Relaxed surfaces of Ta4NiGa (I422)

Miller indices refer to the conventional cell with roughly a = 6.3 Å, c = 4.9 Å. A slab's termination, or an adsorbate's site, needn't be the most stable one. Unless it was free, the lattice is the bulk crystal's, which may come from another functional.

A (211) slab (5 Ga, 5 Ni and 20 Ta atoms), relaxed in r2SCAN with the first 10 atoms held:
30
Lattice="5.0633 0 0 1.3889 7.858 0 0 0 25.8482" pbc="T T F"
Ta 5.124 7.184 10.873
Ni 2.614 3.59 11.099
Ga 1.389 5.385 12.316
Ta 3.942 1.79 12.543
Ta 2.696 7.641 12.852
Ta 3.921 4.924 12.996
Ta 1.286 2.916 13.306
Ni 5.227 7.18 13.532
Ga 2.614 1.116 14.749
Ta 1.492 5.38 14.976
Ga 2.482 6.052 7.291
Ta 5.172 2.601 7.877
Ta 2.416 0.44 8.115
Ta 5.004 5.665 8.242
Ni 5.018 0.017 8.505
Ta 2.547 3.604 8.516
Ga 3.829 1.773 9.928
Ta 2.712 6.05 10.073
Ta 5.142 4.043 10.407
Ta 1.297 1.324 10.549
Ta 3.95 3.41 15.314
Ta 5.143 0.616 15.367
Ta 3.921 6.477 15.734
Ni 1.38 2.922 15.985
Ta 2.609 1.047 17.396
Ga 5.328 4.707 17.364
Ta 2.804 4.253 17.648
Ta 1.609 7.028 17.625
Ta 5.076 2.057 17.903
Ni 4.014 6.516 18.339

A (112) slab (5 Ga, 5 Ni and 20 Ta atoms), relaxed in r2SCAN:
30
Lattice="5.0633 0 0 0 8.8171 0 0 0 24.9328" pbc="T T F"
Ta 2.48 2.359 7.808
Ga 1.131 8.804 7.874
Ni 1.171 4.404 8.13
Ta 3.669 5.198 8.271
Ta 3.686 7.923 8.353
Ta 4.99 2.183 8.903
Ta 1.309 6.624 9.488
Ta 2.522 0.766 10.204
Ta 2.563 3.618 10.323
Ga 0.031 4.418 10.346
Ni 0.041 8.792 10.277
Ta 3.703 6.6 10.971
Ta 0.093 2.197 11.805
Ga 3.838 0.003 12.466
Ni 3.838 4.427 12.466
Ta 1.307 5.274 12.466
Ta 1.307 8.014 12.466
Ta 2.521 2.197 13.128
Ta 3.974 6.6 13.962
Ta 0.05 3.618 14.61
Ga 2.582 4.418 14.587
Ta 0.092 0.766 14.728
Ni 2.572 8.792 14.656
Ta 1.305 6.624 15.445
Ta 2.687 2.183 16.03
Ta 3.991 7.923 16.579
Ta 4.008 5.198 16.662
Ni 1.442 4.404 16.803
Ta 0.133 2.359 17.124
Ga 1.483 8.804 17.058

A (210) slab (8 Ga, 8 Ni and 32 Ta atoms), relaxed in r2SCAN:
48
Lattice="4.9806 0 0 0 13.9411 0 0 0 25.5331" pbc="T T F"
Ga 2.289 2.953 7.705
Ta 3.576 10.805 7.772
Ni 4.836 2.899 7.899
Ta 3.719 0.722 8.151
Ta 3.811 5.196 8.233
Ta 3.77 8.208 8.475
Ta 1.239 6.834 8.949
Ga 0.252 12.544 8.945
Ta 1.175 9.967 9.053
Ni 2.633 12.6 9.062
Ta 1.258 1.088 9.442
Ta 1.215 4.323 9.837
Ta 3.66 2.79 10.254
Ta 3.803 10.754 10.584
Ni 0.009 8.342 10.728
Ga 2.485 8.374 10.745
Ta 3.738 6.024 10.752
Ta 3.875 0.04 10.976
Ta 1.297 12.436 11.478
Ta 1.205 1.879 12.025
Ga 0.002 4.201 12.213
Ni 2.488 4.224 12.154
Ta 1.254 6.56 12.288
Ta 1.212 9.86 12.468
Ta 3.703 8.264 13.065
Ta 3.744 11.563 13.245
Ga 2.492 13.922 13.32
Ni 4.978 13.899 13.379
Ta 3.695 2.303 13.508
Ta 3.787 5.687 14.055
Ta 1.384 4.142 14.557
Ga 4.975 9.749 14.788
Ni 2.5 9.781 14.805
Ta 1.248 12.1 14.781
Ta 1.313 7.369 14.949
Ta 1.17 1.392 15.279
Ta 3.705 13.801 15.696
Ta 3.748 3.094 16.091
Ni 0.143 5.523 16.471
Ta 3.665 8.156 16.48
Ga 2.743 5.579 16.588
Ta 3.73 11.289 16.584
Ta 1.279 9.915 17.058
Ta 1.321 12.927 17.3
Ta 1.229 3.461 17.382
Ni 2.345 1.283 17.634
Ga 4.779 1.229 17.828
Ta 1.086 7.319 17.761

A (510) slab (9 Ga, 9 Ni and 36 Ta atoms), relaxed in r2SCAN:
54
Lattice="4.9806 0 0 2.4903 15.8953 0 0 0 25.7594" pbc="T T F"
Ga 4.835 9.451 7.699
Ta 6.301 11.758 7.775
Ni 2.397 9.489 7.922
Ta 3.575 13.868 8.133
Ta 3.794 5.577 8.467
Ta 3.886 2.553 8.811
Ta 1.269 7.407 8.774
Ga 2.482 0.174 8.868
Ni 4.952 0.144 9.026
Ta 1.275 4.336 9.208
Ta 3.799 11.499 9.262
Ta 6.147 13.649 9.64
Ta 3.76 8.369 10.001
Ta 6.176 10.206 10.169
Ta 1.277 1.991 10.558
Ni 5.001 6.142 10.633
Ga 2.509 6.149 10.705
Ta 3.734 14.524 10.909
Ta 3.745 3.876 11.083
Ta 3.748 0.588 11.329
Ga 2.498 12.165 11.491
Ni 4.991 12.196 11.54
Ta 6.208 8.064 11.967
Ta 3.765 9.929 12.262
Ta 1.245 4.741 12.526
Ta 6.259 14.105 12.819
Ni 2.495 2.445 12.88
Ga 4.984 2.445 12.88
Ta 3.769 6.681 12.94
Ta 1.245 0.15 13.234
Ta 6.255 10.857 13.497
Ta 3.718 12.722 13.792
Ni 2.5 8.59 14.219
Ga 4.989 8.621 14.268
Ta 3.748 4.303 14.43
Ta 3.745 1.014 14.677
Ta 1.244 6.262 14.85
Ni 2.511 14.644 15.126
Ga 4.999 14.638 15.054
Ta 1.277 2.899 15.201
Ta 3.686 10.58 15.59
Ta 6.25 12.417 15.758
Ta 3.657 7.138 16.119
Ta 6.289 9.287 16.497
Ta 1.275 0.555 16.551
Ni 4.952 4.747 16.733
Ta 3.886 2.338 16.949
Ga 2.482 4.717 16.891
Ta 3.759 13.379 16.986
Ta 6.284 15.209 17.292
Ta 1.084 6.918 17.626
Ni 4.887 11.298 17.837
Ta 3.811 9.028 17.984
Ga 2.344 11.335 18.06

A (211) slab (10 Ga, 10 Ni and 40 Ta atoms), relaxed in r2SCAN with the first 22 atoms held:
60
Lattice="5.0633 0 0 -2.2855 15.7159 0 0 0 27.0646" pbc="T T F"
Ta 3.942 1.79 11.326
Ta 0.267 9.648 11.326
Ta 2.696 7.641 11.635
Ta -0.979 15.499 11.635
Ta 3.921 4.924 11.78
Ta 0.246 12.781 11.78
Ta 1.286 2.916 12.089
Ta 2.675 10.774 12.089
Ni 0.164 7.18 12.316
Ni 1.553 15.037 12.316
Ga 2.614 1.116 13.532
Ga -1.061 8.974 13.532
Ta 1.492 5.38 13.759
Ta 2.881 13.238 13.759
Ta 3.921 3.372 14.068
Ta 0.246 11.23 14.068
Ta 0.082 0.655 14.213
Ta 1.471 8.513 14.213
Ta 3.899 6.506 14.522
Ta 0.225 14.364 14.522
Ni 1.389 2.911 14.749
Ni 2.778 10.769 14.749
Ni 2.781 15.653 7.741
Ga 3.674 1.867 8.518
Ga 0.046 9.637 8.529
Ta 2.719 6.218 9.093
Ta -0.941 13.992 9.074
Ta -0.029 4.069 9.348
Ta 1.389 11.87 9.338
Ta 1.158 1.389 9.432
Ta 2.567 9.247 9.466
Ni 2.557 3.638 9.728
Ta 0.101 7.191 9.743
Ni -1.088 11.456 9.73
Ta 1.486 15.067 9.74
Ga 2.776 13.223 11.149
Ga 1.395 5.369 11.153
Ga 0.17 4.729 15.958
Ga 1.562 12.582 15.958
Ta -0.969 8.959 16.229
Ta 2.671 1.1 16.266
Ta 1.509 7.013 16.54
Ta 2.898 14.86 16.539
Ta 2.694 4.211 16.583
Ta -0.978 12.052 16.578
Ta 0.062 2.232 16.961
Ta 1.464 10.076 16.95
Ni 4.011 6.508 17.208
Ni 0.277 14.354 17.191
Ta 0.209 4.592 18.595
Ga 2.871 8.306 18.608
Ta 1.552 12.481 18.605
Ga 1.359 0.534 18.695
Ta 2.959 2.743 18.755
Ta -0.842 10.619 18.845
Ta 0.352 7.857 18.872
Ta 1.623 15.5 18.858
Ta 2.637 5.65 19.079
Ta -1.064 13.555 19.13
Ni 1.555 10.113 19.575

A (101) slab (4 Ga, 4 Ni and 16 Ta atoms), relaxed in r2SCAN with the first 10 atoms held:
24
Lattice="5.0633 0 0 1.2248 4.9129 0 0 0 29.2452" pbc="T T F"
Ga 5.063 3.956 11.704
Ta 5.167 1.321 12.067
Ta 2.51 0.721 13.287
Ni 3.838 2.999 13.65
Ta 1.307 3.737 14.012
Ta 5.145 1.305 15.233
Ga 2.614 2.042 15.595
Ta 3.942 4.32 15.958
Ta 1.286 3.72 17.178
Ni 1.389 1.085 17.541
Ga 1.209 0.897 7.565
Ta 4.963 4.793 7.743
Ta 2.56 3.165 8.324
Ta 5.007 2.562 9.413
Ni 1.292 4.895 9.744
Ta 2.537 0.743 10.053
Ta 2.534 3.217 11.364
Ta 3.901 1.846 17.905
Ta 3.864 4.342 19.138
Ga 0.103 0.131 19.453
Ta 1.505 2.379 19.893
Ta 3.956 1.968 20.966
Ni 5.178 4.215 21.483
Ta 2.709 4.731 21.621

A (201) slab (8 Ga, 8 Ni and 32 Ta atoms), relaxed in r2SCAN:
48
Lattice="6.2346 0 0 0 11.7514 0 0 0 24.4844" pbc="T T F"
Ga 6.118 6.217 7.421
Ni 3.082 0.477 7.671
Ta 2.087 4.665 7.736
Ta 0.889 10.405 7.72
Ta 1.23 2.088 7.93
Ta 1.987 7.826 7.968
Ta 4.042 2.7 8.747
Ga 3.259 10.039 8.757
Ni 6.169 4.195 8.873
Ta 5.38 8.425 8.859
Ta 4.075 5.761 9.162
Ta 5.322 11.666 9.184
Ta 2.16 0.516 10.022
Ta 0.945 6.397 10.051
Ni 3.134 7.996 10.236
Ga 6.222 2.132 10.261
Ta 1.06 9.573 10.422
Ta 2.155 3.655 10.475
Ta 5.228 4.309 11.423
Ta 4.076 10.189 11.364
Ni 0.017 0.011 11.571
Ga 3.073 5.887 11.62
Ta 5.251 7.428 11.735
Ta 4.081 1.577 11.75
Ta 0.964 2.188 12.734
Ta 2.133 8.088 12.749
Ni 3.134 3.754 12.913
Ga 6.19 9.629 12.864
Ta 0.958 5.327 13.121
Ta 2.11 11.207 13.061
Ta 5.273 0.11 14.009
Ta 4.178 5.943 14.063
Ga 3.105 1.633 14.223
Ni 0.017 7.52 14.248
Ta 4.062 9.119 14.433
Ta 5.278 3.249 14.463
Ta 2.205 3.85 15.301
Ta 0.957 9.755 15.323
Ta 2.263 7.091 15.626
Ni 3.052 11.321 15.611
Ta 0.924 1.065 15.737
Ga 0.142 5.477 15.728
Ta 5.104 7.69 16.516
Ta 4.347 1.677 16.554
Ta 5.205 10.851 16.748
Ni 6.199 3.287 16.814
Ta 4.006 5.112 16.764
Ga 3 9.299 17.063

A (312) slab (7 Ga, 7 Ni and 28 Ta atoms), relaxed in r2SCAN with the first 16 atoms held:
42
Lattice="5.0633 0 0 0.1641 12.3678 0 0 0 25.7204" pbc="T T F"
Ta 3.899 11.273 11.026
Ta 1.307 0.935 11.118
Ta 0.082 3.627 11.511
Ta 2.717 5.656 11.603
Ni 2.614 3.041 12.087
Ga 0.164 9.225 12.087
Ta 5.124 6.61 12.572
Ta 2.696 8.639 12.664
Ta 3.942 0.993 13.148
Ta 1.471 11.331 13.057
Ga 1.389 4.562 13.633
Ni 4.003 10.745 13.633
Ta 1.286 1.946 14.118
Ta 3.921 3.976 14.209
Ta 2.696 6.668 14.602
Ta 0.267 8.697 14.694
Ga 1.258 10.873 7.29
Ta 3.794 10.387 8.237
Ta 1.051 8.295 8.272
Ta 2.412 0.544 8.553
Ta 0.111 2.693 8.709
Ga 2.717 6.132 8.738
Ni 5.027 0.063 8.872
Ta 2.528 3.543 9.57
Ta 0.186 5.529 9.577
Ta 3.887 8.274 9.981
Ta 1.476 10.357 10.013
Ni 1.398 7.654 10.539
Ga 3.841 1.491 10.586
Ga 2.805 12.283 15.124
Ni 0.14 6.091 15.196
Ta 2.721 9.658 15.646
Ta 0.26 11.709 15.764
Ta 3.946 2.06 16.182
Ta 1.397 3.957 16.237
Ni 1.402 1.406 16.745
Ga 4.028 7.538 16.868
Ta 3.869 4.864 16.964
Ta 1.516 7.028 17.083
Ta 0.385 9.672 17.459
Ta 2.782 11.702 17.607
Ni 2.8 9.262 18.16

A (213) slab (8 Ga, 8 Ni and 32 Ta atoms), relaxed in r2SCAN with the first 20 atoms held:
48
Lattice="5.0633 0 0 1.2248 13.4022 0 0 0 25.5985" pbc="T T F"
Ta 2.51 1.714 10.617
Ta 5.167 10.635 10.702
Ta 1.307 7.539 10.883
Ga 3.838 8.35 11.016
Ni 3.838 12.701 11.729
Ta 0.082 0.109 11.862
Ta 2.51 10.415 12.044
Ta 3.942 5.934 12.128
Ta 5.145 2.838 12.31
Ga 2.614 3.649 12.443
Ni 2.614 7.999 13.156
Ta 5.145 8.81 13.289
Ta 1.286 5.714 13.47
Ta 2.717 1.233 13.555
Ta 5.145 11.539 13.736
Ga 2.614 12.35 13.869
Ni 1.389 3.298 14.582
Ta 3.921 4.109 14.715
Ta 5.124 1.013 14.897
Ta 2.717 9.934 14.981
Ni 6.254 13.282 7.515
Ta 2.442 0.748 7.762
Ga 4.995 4.353 7.9
Ta 4.954 11.061 7.973
Ta 2.505 3.393 8.224
Ta 1.226 6.74 8.19
Ni 5.023 8.753 8.761
Ta 2.499 9.459 9.042
Ta 5.166 1.928 9.125
Ta 3.753 6.375 9.26
Ta 2.548 12.196 9.455
Ga 5.068 13.056 9.671
Ni 3.895 3.963 10.259
Ta 1.311 4.765 10.314
Ta 3.876 6.898 15.146
Ga 1.346 7.676 15.26
Ni 1.345 11.926 15.995
Ta 3.952 12.749 16.148
Ta 1.476 5.231 16.307
Ta 2.723 2.138 16.426
Ta 5.107 9.706 16.445
Ga 5.265 2.935 16.96
Ta 3.952 5.235 17.411
Ni 5.251 7.306 17.441
Ta 2.737 8.108 17.437
Ta 0.513 0.343 17.537
Ta 2.768 10.793 17.801
Ga 5.291 11.692 18.374

A (332) slab (9 Ga, 9 Ni and 36 Ta atoms), relaxed in r2SCAN:
54
Lattice="8.6746 0 0 0 8.8171 0 0 0 25.1749" pbc="T T F"
Ga 0.006 4.308 7.318
Ni 8.641 8.728 7.605
Ta 4.097 5.302 7.695
Ta 7.181 6.494 7.731
Ta 4.06 7.844 7.709
Ta 1.41 6.591 7.755
Ga 6.378 0.11 8.557
Ni 6.454 4.331 8.639
Ta 2.109 0.702 8.749
Ta 4.764 2.237 8.761
Ta 7.911 2.275 8.931
Ta 2.134 3.614 8.893
Ni 4.297 0.009 10.047
Ta 8.664 5.201 9.994
Ga 4.347 4.457 10.115
Ta 2.783 6.6 10.08
Ta 5.814 6.695 10.098
Ta 8.59 8.012 10.054
Ta 6.485 0.826 11.244
Ga 2.129 0.053 11.345
Ta 0.626 2.247 11.282
Ta 6.521 3.59 11.283
Ta 3.64 2.241 11.392
Ni 2.158 4.407 11.362
Ta 7.187 6.665 12.486
Ni 0 0.017 12.587
Ga 0 4.48 12.587
Ta 4.337 5.262 12.587
Ta 4.337 8.018 12.587
Ta 1.487 6.665 12.689
Ga 6.545 0.053 13.83
Ta 5.035 2.241 13.783
Ni 6.516 4.407 13.812
Ta 2.19 0.826 13.93
Ta 8.048 2.247 13.893
Ta 2.154 3.59 13.892
Ni 4.377 0.009 15.128
Ga 4.328 4.457 15.06
Ta 5.892 6.6 15.095
Ta 2.86 6.695 15.077
Ta 0.085 8.012 15.121
Ta 0.01 5.201 15.181
Ta 0.763 2.275 16.244
Ta 6.54 3.614 16.282
Ta 6.566 0.702 16.426
Ta 3.911 2.237 16.414
Ni 2.221 4.331 16.536
Ga 2.297 0.11 16.618
Ta 1.494 6.494 17.444
Ta 7.264 6.591 17.42
Ta 4.577 5.302 17.48
Ta 4.615 7.844 17.466
Ni 0.034 8.728 17.57
Ga 8.668 4.308 17.856

A (310) slab (6 Ga, 6 Ni and 24 Ta atoms), relaxed in r2SCAN:
36
Lattice="4.9806 0 0 2.4903 9.8578 0 0 0 25.493" pbc="T T F"
Ga 4.843 3.933 7.509
Ni 2.373 3.909 7.73
Ta 6.285 6.341 7.729
Ta 6.316 9.496 7.685
Ta 1.252 1.657 8.23
Ta 3.774 8.164 8.274
Ta 3.765 5.683 9.332
Ta 3.768 2.372 9.551
Ni 0.018 0.038 9.835
Ga 2.493 0.042 9.907
Ta 1.161 4.198 9.995
Ta 6.213 7.549 10.054
Ta 1.243 1.784 11.455
Ta 3.719 8.228 11.526
Ga 2.494 5.86 11.673
Ni 4.988 5.905 11.714
Ta 3.778 3.574 12.034
Ta 3.784 0.281 12.194
Ta 6.275 7.605 13.298
Ta 1.287 4.312 13.459
Ni 2.497 1.982 13.779
Ga 4.985 2.027 13.82
Ta 3.734 6.103 14.038
Ta 3.719 9.516 13.967
Ta 3.723 0.338 15.439
Ta 3.652 3.689 15.498
Ga 4.983 7.844 15.585
Ni 2.509 7.848 15.658
Ta 6.258 5.515 15.942
Ta 1.275 2.204 16.161
Ta 3.774 9.58 17.219
Ta 3.743 6.229 17.263
Ta 3.795 1.545 17.764
Ni 4.864 3.977 17.763
Ta 6.316 8.248 17.808
Ga 2.353 3.953 17.984

A (110) slab (4 Ga, 4 Ni and 16 Ta atoms), relaxed in r2SCAN with the first 12 atoms held:
24
Lattice="4.9806 0 0 2.4903 4.4086 0 0 0 31.1519" pbc="T T F"
Ta 1.245 2.204 11.859
Ni 0 0 12.68
Ga 2.49 0 12.68
Ta 3.735 2.204 13.502
Ta 1.245 0.822 14.885
Ta 6.226 3.587 14.885
Ta 3.735 2.204 16.267
Ga 0 0 17.089
Ni 2.49 0 17.089
Ta 1.245 2.204 17.911
Ta 3.735 0.822 19.293
Ta 3.735 3.587 19.293
Ta 3.735 2.204 7.832
Ga 0 0 8.067
Ni 2.49 0 8.226
Ta 1.245 2.204 9.172
Ta 3.757 0.815 10.448
Ta 3.714 3.593 10.448
Ta 1.245 2.204 20.717
Ni 0 0 21.503
Ga 2.49 0 21.462
Ta 3.735 2.204 22.562
Ta 1.209 0.844 23.56
Ta 6.262 3.565 23.56
